Relaxed structures: P-6m2 MoC(10-10) on Fd-3m ZnGa2O4(110)

6 cells of MoC(10-10) on 1 of ZnGa2O4(110), with [1-210] along [1-10]; the film is strained by +1.2% and −1.6% in the plane and +0.1% along its normal. The learned potential PET-MAD placed the film on the substrate, for up to three pairs of terminations. DFT then relaxed up to 6 Å on each side of the interface, with the rest of the substrate held and the rest of the film rigid, and the same atoms of each slab alone.

The interface (30 C, 28 Ga, 30 Mo, 56 O and 14 Zn atoms), relaxed in r2SCAN+rVV10:
158
Lattice="5.8848 0 0 0 8.3223 0 0 0 46.08" pbc="T T F"
O 2.953 4.869 6.56
O 2.944 1.288 6.941
Ga 2.947 3.179 6.984
Zn 2.944 6.181 7.954
Ga 1.605 0.915 8.342
Ga 4.281 0.913 8.345
O 1.551 2.928 8.31
O 4.336 2.924 8.315
O 1.428 7.407 8.264
O 4.459 7.407 8.265
Zn 0 3.943 8.567
O 0.002 0.962 9.449
Ga 0.002 7.223 9.522
O 2.943 1.165 9.714
Ga 2.942 3.124 9.796
O 2.942 5.07 9.825
O 0.001 5.299 9.838
Zn 0 2.032 11.16
O 1.576 3.222 11.196
O 4.307 3.221 11.197
Ga 1.485 5.237 11.178
Ga 4.399 5.237 11.177
O 1.31 7.183 11.162
O 4.574 7.184 11.163
Zn 2.942 8.228 11.236
O 2.942 5.106 12.507
O 0 5.296 12.507
Ga 2.942 3.121 12.641
Ga 0 7.282 12.641
O 0 0.945 12.775
O 2.942 1.135 12.775
Ga 1.471 1.04 14.112
Ga 4.414 1.04 14.112
O 1.605 3.026 14.112
O 4.279 3.026 14.112
Zn 0 4.161 14.112
Zn 2.942 6.242 14.112
O 1.337 7.377 14.112
O 4.548 7.377 14.112
O 0 0.945 15.449
O 2.942 1.135 15.449
Ga 2.942 3.121 15.583
Ga 0 7.282 15.583
O 2.942 5.106 15.718
O 0 5.296 15.718
Zn 2.942 0 17.055
Zn 0 2.081 17.055
O 1.605 3.216 17.055
O 4.279 3.216 17.055
Ga 1.471 5.202 17.055
Ga 4.414 5.202 17.055
O 1.337 7.187 17.055
O 4.548 7.187 17.055
O 2.942 5.106 18.391
O 0 5.296 18.391
Ga 2.942 3.121 18.526
Ga 0 7.282 18.526
O 0 0.945 18.66
O 2.942 1.135 18.66
Ga 1.471 1.04 19.997
Ga 4.414 1.04 19.997
O 1.605 3.026 19.997
O 4.279 3.026 19.997
Zn 0 4.161 19.997
Zn 2.942 6.242 19.997
O 1.337 7.377 19.997
O 4.548 7.377 19.997
O 0 0.945 21.334
O 2.942 1.135 21.334
Ga 2.942 3.121 21.468
Ga 0 7.282 21.468
O 2.942 5.106 21.602
O 0 5.296 21.602
Zn 0 2.082 22.936
O 1.603 3.201 22.908
O 4.282 3.203 22.908
O 1.323 7.185 22.947
O 4.562 7.186 22.946
Zn 2.942 8.261 22.878
Ga 1.443 5.197 22.951
Ga 4.441 5.197 22.951
Ga 2.942 3.104 24.299
O 2.943 5.06 24.267
O 0 5.242 24.293
O 2.942 1.162 24.49
Ga 0 7.141 24.529
O 0 1.082 24.641
Zn 2.942 6.473 25.604
Ga 1.514 0.958 25.77
Ga 4.37 0.958 25.77
O 1.351 7.457 25.794
O 4.533 7.457 25.795
O 1.612 2.983 25.856
O 4.272 2.983 25.856
Zn 0 3.747 26.676
Ga 2.942 3.543 27.045
O 2.942 0.901 27.208
O 2.941 5.482 27.292
C 2.942 0.534 28.573
C 2.942 5.953 28.627
C 0 0.527 28.704
C 0 3.303 28.678
C 5.884 6.035 28.794
C 2.942 3.24 28.893
Mo 1.436 7.417 29.365
Mo 4.448 7.417 29.365
Mo 1.444 1.875 29.451
Mo 4.439 1.875 29.451
Mo 1.447 4.651 29.485
Mo 4.437 4.651 29.485
C 1.473 0.484 31.073
C 4.411 0.484 31.073
C 1.463 3.26 31.125
C 4.421 3.26 31.125
C 1.476 6.051 31.092
C 4.408 6.051 31.092
Mo 0 1.87 31.93
Mo 2.942 1.875 31.934
Mo 0 4.656 31.937
Mo 2.942 4.653 31.94
Mo 0 7.428 31.905
Mo 2.942 7.429 31.912
C 0 0.489 33.601
C 2.942 0.489 33.601
C 0 3.263 33.601
C 2.942 3.263 33.601
C 0 6.038 33.601
C 2.942 6.038 33.601
Mo 1.47 1.88 34.439
Mo 4.412 1.88 34.439
Mo 1.47 4.654 34.439
Mo 4.412 4.654 34.439
Mo 1.47 7.429 34.439
Mo 4.412 7.429 34.439
C 1.469 0.49 36.119
C 4.411 0.49 36.119
C 1.469 3.265 36.119
C 4.411 3.265 36.119
C 1.469 6.039 36.119
C 4.411 6.039 36.119
Mo 2.941 1.882 36.962
Mo 5.883 1.882 36.962
Mo 2.941 4.656 36.962
Mo 5.883 4.656 36.962
Mo 2.941 7.43 36.962
Mo 5.883 7.43 36.962
C 2.939 0.489 38.684
C 5.881 0.489 38.684
C 2.939 3.264 38.684
C 5.881 3.264 38.684
C 2.939 6.038 38.684
C 5.881 6.038 38.684
Mo 1.468 1.88 39.39
Mo 4.41 1.88 39.39
Mo 1.468 4.654 39.39
Mo 4.41 4.654 39.39
Mo 1.468 7.428 39.39
Mo 4.41 7.428 39.39

The strained slab of P-6m2 MoC(10-10) alone (30 C and 30 Mo atoms), relaxed in r2SCAN+rVV10:
60
Lattice="5.8848 0 0 0 8.3223 0 0 0 24" pbc="T T F"
C 2.941 0.42 6.656
C 5.883 0.42 6.656
C 2.941 3.194 6.656
C 5.883 3.194 6.656
C 2.941 5.968 6.656
C 5.883 5.968 6.656
Mo 1.469 1.808 7.256
Mo 4.412 1.808 7.256
Mo 1.469 4.582 7.256
Mo 4.412 4.582 7.256
Mo 1.469 7.356 7.256
Mo 4.412 7.356 7.256
C 1.47 0.42 8.972
C 4.412 0.42 8.972
C 1.47 3.194 8.972
C 4.412 3.194 8.972
C 1.47 5.968 8.972
C 4.412 5.968 8.972
Mo 2.941 1.808 9.791
Mo 5.883 1.808 9.791
Mo 2.941 4.582 9.791
Mo 5.883 4.582 9.791
Mo 2.941 7.356 9.791
Mo 5.883 7.356 9.791
C 2.942 0.419 11.467
C 5.884 0.419 11.467
C 2.942 3.193 11.467
C 5.884 3.193 11.467
C 2.942 5.967 11.467
C 5.884 5.967 11.467
Mo 1.469 1.81 12.305
Mo 4.411 1.81 12.305
Mo 1.469 4.584 12.305
Mo 4.411 4.584 12.305
Mo 1.469 7.358 12.305
Mo 4.411 7.358 12.305
C 1.468 0.42 13.985
C 4.41 0.42 13.985
C 1.468 3.195 13.985
C 4.41 3.195 13.985
C 1.468 5.969 13.985
C 4.41 5.969 13.985
Mo 2.94 1.812 14.827
Mo 5.883 1.812 14.827
Mo 2.94 4.586 14.827
Mo 5.883 4.586 14.827
Mo 2.94 7.36 14.827
Mo 5.883 7.36 14.827
C 2.938 0.419 16.55
C 5.88 0.419 16.55
C 2.938 3.193 16.55
C 5.88 3.193 16.55
C 2.938 5.967 16.55
C 5.88 5.967 16.55
Mo 1.467 1.81 17.255
Mo 4.41 1.81 17.255
Mo 1.467 4.584 17.255
Mo 4.41 4.584 17.255
Mo 1.467 7.358 17.255
Mo 4.41 7.358 17.255
